Relaxed surfaces of Ru5Hf2Zr4Pt2 (I4/mmm)

Miller indices refer to the conventional cell with roughly a = 3.3 Å, c = 41.4 Å. A slab's termination, or an adsorbate's site, needn't be the most stable one. Unless it was free, the lattice is the bulk crystal's, which may come from another functional.

A (001) slab (2 Hf, 2 Pt, 5 Ru and 4 Zr atoms), relaxed in RPBE:
13
Lattice="3.331 0 0 0 3.331 0 0 0 34.1206" pbc="T T F"
Pt 0 0 7.443
Zr 1.666 1.666 8.878
Ru 0 0 10.579
Zr 1.666 1.666 12.195
Ru 0 0 13.838
Hf 1.666 1.666 15.444
Ru 0 0 17.06
Hf 1.666 1.666 18.677
Ru 0 0 20.283
Zr 1.666 1.666 21.926
Ru 0 0 23.542
Zr 1.666 1.666 25.243
Pt 0 0 26.678

A (001) slab with H added as an adsorbate (1 H, 8 Hf, 8 Pt, 20 Ru and 16 Zr atoms), relaxed in RPBE with the first 28 atoms held:
53
Lattice="6.662 0 0 0 6.662 0 0 0 34.1206" pbc="T T F"
Pt 0 0 6.193
Pt 3.331 0 6.193
Pt 0 3.331 6.193
Pt 3.331 3.331 6.193
Zr 1.666 1.666 7.628
Zr 4.997 1.666 7.628
Zr 1.666 4.997 7.628
Zr 4.997 4.997 7.628
Ru 0 0 9.329
Ru 3.331 0 9.329
Ru 0 3.331 9.329
Ru 3.331 3.331 9.329
Zr 1.666 1.666 10.945
Zr 4.997 1.666 10.945
Zr 1.666 4.997 10.945
Zr 4.997 4.997 10.945
Ru 0 0 12.588
Ru 3.331 0 12.588
Ru 0 3.331 12.588
Ru 3.331 3.331 12.588
Hf 1.666 1.666 14.194
Hf 4.997 1.666 14.194
Hf 1.666 4.997 14.194
Hf 4.997 4.997 14.194
Ru 0 0 15.81
Ru 3.331 0 15.81
Ru 0 3.331 15.81
Ru 3.331 3.331 15.81
Hf 1.666 1.666 17.428
Hf 4.996 1.666 17.428
Hf 1.666 4.996 17.428
Hf 4.996 4.996 17.428
Ru 0 0 19.043
Ru 3.331 0 19.032
Ru 0 3.331 19.032
Ru 3.331 3.331 19.033
Zr 1.664 1.664 20.681
Zr 4.998 1.664 20.681
Zr 1.664 4.998 20.681
Zr 4.998 4.998 20.681
Ru 0 0 22.316
Ru 3.331 0 22.276
Ru 0 3.331 22.276
Ru 3.331 3.331 22.285
Zr 1.67 1.67 24
Zr 4.992 1.67 24
Zr 1.67 4.992 24
Zr 4.992 4.992 24
Pt 0 0 25.4
Pt 3.331 0 25.395
Pt 0 3.331 25.395
Pt 3.331 3.331 25.444
H 0 0 27.008

A (001) slab with H added as an adsorbate (1 H, 8 Hf, 8 Pt, 20 Ru and 16 Zr atoms), relaxed in RPBE with the first 28 atoms held:
53
Lattice="6.662 0 0 0 6.662 0 0 0 34.1206" pbc="T T F"
Pt 0 0 6.193
Pt 3.331 0 6.193
Pt 0 3.331 6.193
Pt 3.331 3.331 6.193
Zr 1.666 1.666 7.628
Zr 4.997 1.666 7.628
Zr 1.666 4.997 7.628
Zr 4.997 4.997 7.628
Ru 0 0 9.329
Ru 3.331 0 9.329
Ru 0 3.331 9.329
Ru 3.331 3.331 9.329
Zr 1.666 1.666 10.945
Zr 4.997 1.666 10.945
Zr 1.666 4.997 10.945
Zr 4.997 4.997 10.945
Ru 0 0 12.588
Ru 3.331 0 12.588
Ru 0 3.331 12.588
Ru 3.331 3.331 12.588
Hf 1.666 1.666 14.194
Hf 4.997 1.666 14.194
Hf 1.666 4.997 14.194
Hf 4.997 4.997 14.194
Ru 0 0 15.81
Ru 3.331 0 15.81
Ru 0 3.331 15.81
Ru 3.331 3.331 15.81
Hf 1.666 1.664 17.424
Hf 4.997 1.665 17.433
Hf 1.666 4.998 17.424
Hf 4.997 4.997 17.433
Ru 3.334 0 19.031
Ru 6.659 0 19.031
Ru 3.332 3.331 19.041
Ru 6.661 3.331 19.041
Zr 1.666 1.666 20.667
Zr 4.997 1.667 20.697
Zr 1.666 4.996 20.667
Zr 4.997 4.995 20.697
Ru 3.337 0 22.269
Ru 6.656 0 22.269
Ru 3.35 3.331 22.306
Ru 6.643 3.331 22.306
Zr 1.666 1.629 23.941
Zr 1.666 5.033 23.941
Zr 4.997 1.673 24.059
Zr 4.997 4.989 24.059
Pt 0.022 0 25.432
Pt 3.309 0 25.432
Pt 0.187 3.331 25.409
Pt 3.144 3.331 25.409
H 1.666 3.331 26.534

A (001) slab with OH added as an adsorbate (1 H, 8 Hf, 1 O, 8 Pt, 20 Ru and 16 Zr atoms), relaxed in RPBE with the first 28 atoms held:
54
Lattice="6.662 0 0 0 6.662 0 0 0 34.1206" pbc="T T F"
Pt 0 0 6.193
Pt 3.331 0 6.193
Pt 0 3.331 6.193
Pt 3.331 3.331 6.193
Zr 1.666 1.666 7.628
Zr 4.997 1.666 7.628
Zr 1.666 4.997 7.628
Zr 4.997 4.997 7.628
Ru 0 0 9.329
Ru 3.331 0 9.329
Ru 0 3.331 9.329
Ru 3.331 3.331 9.329
Zr 1.666 1.666 10.945
Zr 4.997 1.666 10.945
Zr 1.666 4.997 10.945
Zr 4.997 4.997 10.945
Ru 0 0 12.588
Ru 3.331 0 12.588
Ru 0 3.331 12.588
Ru 3.331 3.331 12.588
Hf 1.666 1.666 14.194
Hf 4.997 1.666 14.194
Hf 1.666 4.997 14.194
Hf 4.997 4.997 14.194
Ru 0 0 15.81
Ru 3.331 0 15.81
Ru 0 3.331 15.81
Ru 3.331 3.331 15.81
Hf 1.665 1.666 17.429
Hf 4.996 1.666 17.429
Hf 1.665 4.997 17.429
Hf 4.996 4.997 17.429
Ru 3.33 0.001 19.034
Ru 3.33 3.332 19.035
Ru 6.661 3.332 19.032
Ru 6.661 0.001 19.052
Zr 1.664 1.666 20.681
Zr 4.996 1.666 20.68
Zr 1.663 4.997 20.68
Zr 4.996 4.997 20.682
Ru 3.328 0.001 22.279
Ru 3.329 3.335 22.288
Ru 6.661 3.332 22.274
Ru 6.661 6.66 22.336
Zr 1.666 1.675 23.99
Zr 4.992 1.672 23.986
Zr 1.667 4.994 23.987
Zr 4.989 4.996 23.993
Pt 3.327 0.007 25.386
Pt 6.661 0.019 25.401
Pt 3.332 3.328 25.432
Pt 6.654 3.334 25.392
O 0.06 6.594 27.385
H 6.411 0.777 27.758

A (001) slab with OH added as an adsorbate (1 H, 8 Hf, 1 O, 8 Pt, 20 Ru and 16 Zr atoms), relaxed in RPBE with the first 28 atoms held:
54
Lattice="6.662 0 0 0 6.662 0 0 0 34.1206" pbc="T T F"
Pt 0 0 6.193
Pt 3.331 0 6.193
Pt 0 3.331 6.193
Pt 3.331 3.331 6.193
Zr 1.666 1.666 7.628
Zr 4.997 1.666 7.628
Zr 1.666 4.997 7.628
Zr 4.997 4.997 7.628
Ru 0 0 9.329
Ru 3.331 0 9.329
Ru 0 3.331 9.329
Ru 3.331 3.331 9.329
Zr 1.666 1.666 10.945
Zr 4.997 1.666 10.945
Zr 1.666 4.997 10.945
Zr 4.997 4.997 10.945
Ru 0 0 12.588
Ru 3.331 0 12.588
Ru 0 3.331 12.588
Ru 3.331 3.331 12.588
Hf 1.666 1.666 14.194
Hf 4.997 1.666 14.194
Hf 1.666 4.997 14.194
Hf 4.997 4.997 14.194
Ru 0 0 15.81
Ru 3.331 0 15.81
Ru 0 3.331 15.81
Ru 3.331 3.331 15.81
Hf 1.666 1.667 17.419
Hf 4.997 1.667 17.435
Hf 1.666 4.995 17.421
Hf 4.997 4.996 17.436
Ru 3.334 0 19.046
Ru 6.659 0 19.046
Ru 3.335 3.331 19.029
Ru 6.658 3.331 19.029
Zr 1.666 1.664 20.65
Zr 4.997 1.665 20.704
Zr 1.666 4.998 20.653
Zr 4.997 4.996 20.706
Ru 3.339 3.332 22.263
Ru 6.654 3.332 22.263
Ru 3.349 6.659 22.317
Ru 6.644 6.659 22.317
Zr 1.666 1.718 23.885
Zr 1.666 4.947 23.893
Zr 4.997 1.651 24.08
Zr 4.997 5.009 24.086
Pt 0.163 0.01 25.362
Pt 3.168 0.01 25.362
Pt 0.046 3.324 25.426
Pt 3.285 3.324 25.426
O 1.666 6.64 27.045
H 1.666 0.86 27.463

A (001) slab with OH added as an adsorbate (1 H, 8 Hf, 1 O, 8 Pt, 20 Ru and 16 Zr atoms), relaxed in RPBE with the first 28 atoms held:
54
Lattice="6.662 0 0 0 6.662 0 0 0 34.1206" pbc="T T F"
Pt 0 0 6.193
Pt 3.331 0 6.193
Pt 0 3.331 6.193
Pt 3.331 3.331 6.193
Zr 1.666 1.666 7.628
Zr 4.997 1.666 7.628
Zr 1.666 4.997 7.628
Zr 4.997 4.997 7.628
Ru 0 0 9.329
Ru 3.331 0 9.329
Ru 0 3.331 9.329
Ru 3.331 3.331 9.329
Zr 1.666 1.666 10.945
Zr 4.997 1.666 10.945
Zr 1.666 4.997 10.945
Zr 4.997 4.997 10.945
Ru 0 0 12.588
Ru 3.331 0 12.588
Ru 0 3.331 12.588
Ru 3.331 3.331 12.588
Hf 1.666 1.666 14.194
Hf 4.997 1.666 14.194
Hf 1.666 4.997 14.194
Hf 4.997 4.997 14.194
Ru 0 0 15.81
Ru 3.331 0 15.81
Ru 0 3.331 15.81
Ru 3.331 3.331 15.81
Hf 4.997 1.666 17.426
Hf 1.666 4.996 17.427
Hf 4.997 4.997 17.399
Hf 1.666 1.665 17.453
Ru 0.005 0.005 19.033
Ru 3.327 0.005 19.033
Ru 0.005 3.327 19.03
Ru 3.326 3.327 19.03
Zr 4.997 4.997 20.583
Zr 4.997 1.667 20.681
Zr 1.666 4.997 20.682
Zr 1.666 1.666 20.777
Ru 0.018 0.016 22.273
Ru 3.313 0.016 22.273
Ru 0.02 3.311 22.263
Ru 3.311 3.311 22.263
Zr 4.997 4.996 23.713
Zr 4.997 1.671 23.954
Zr 1.666 4.988 23.96
Zr 1.666 1.675 24.526
Pt 3.512 6.487 25.343
Pt 6.481 6.487 25.343
Pt 3.515 3.513 25.369
Pt 6.478 3.513 25.369
O 1.666 1.449 26.569
H 1.666 2.031 27.346
